Relaxed crystal structures

Tl2ZrSe3 (P21/m), relaxed in r2SCAN+rVV10:
{"group": "P2_1/m", "cell": {"a": 8.101, "b": 3.915, "c": 10.643, "beta": 96.83}, "sites": [["Tl", "2e", 0.066, 0.25, 0.1581], ["Tl", "2e", 0.7487, 0.25, 0.5036], ["Zr", "2e", 0.4085, 0.25, 0.8335], ["Se", "2e", 0.1279, 0.25, 0.6887], ["Se", "2e", 0.4504, 0.25, 0.2912], ["Se", "2e", 0.6946, 0.25, 0.0134]]}

TlNbSe3 (P63mc), relaxed in r2SCAN+rVV10:
{"group": "P6_3mc", "cell": {"a": 7.153, "c": 6.062}, "sites": [["Tl", "2b", "1/3", "2/3", 0.76], ["Nb", "2a", 0, 0, 0.0555], ["Se", "6c", 0.1704, 0.8296, 0.2614]]}

TlPaSe3 (Pnma), relaxed in r2SCAN+rVV10:
{"group": "Pnma", "cell": {"a": 7.606, "b": 10.693, "c": 7.457}, "sites": [["Tl", "4c", 0.0597, 0.25, 0.0134], ["Pa", "4b", 0, 0, 0.5], ["Se", "4c", 0.9915, 0.25, 0.5862], ["Se", "8d", 0.2002, 0.9572, 0.8016]]}

TlPaSe3 (P63mc), relaxed in r2SCAN+rVV10:
{"group": "P6_3mc", "cell": {"a": 7.247, "c": 7.182}, "sites": [["Tl", "2b", "1/3", "2/3", 0.835], ["Pa", "2a", 0, 0, -0.0137], ["Se", "6c", 0.169, 0.831, 0.237]]}

Tl2CdZrSe4 (I-42m), relaxed in r2SCAN+rVV10:
{"group": "I-42m", "cell": {"a": 8.142, "c": 6.72}, "sites": [["Tl", "4c", 0, 0.5, 0], ["Cd", "2a", 0, 0, 0], ["Zr", "2b", 0, 0, 0.5], ["Se", "8i", 0.1744, 0.1744, 0.2663]]}

Tl2Zn3Se4 (Ibam), relaxed in r2SCAN+rVV10:
{"group": "Ibam", "cell": {"a": 5.833, "b": 11.265, "c": 13.652}, "sites": [["Tl", "8j", 0.2301, 0.375, 0], ["Zn", "4a", 0, 0, 0.25], ["Zn", "8g", 0, 0.2733, 0.25], ["Se", "16k", 0.2268, 0.1303, 0.1425]]}

Tl2Mg3Se4 (Ibam), relaxed in r2SCAN+rVV10:
{"group": "Ibam", "cell": {"a": 6.184, "b": 11.517, "c": 13.889}, "sites": [["Tl", "8j", 0.2489, 0.3746, 0], ["Mg", "4a", 0, 0, 0.25], ["Mg", "8g", 0, 0.2773, 0.25], ["Se", "16k", 0.2185, 0.1338, 0.1396]]}
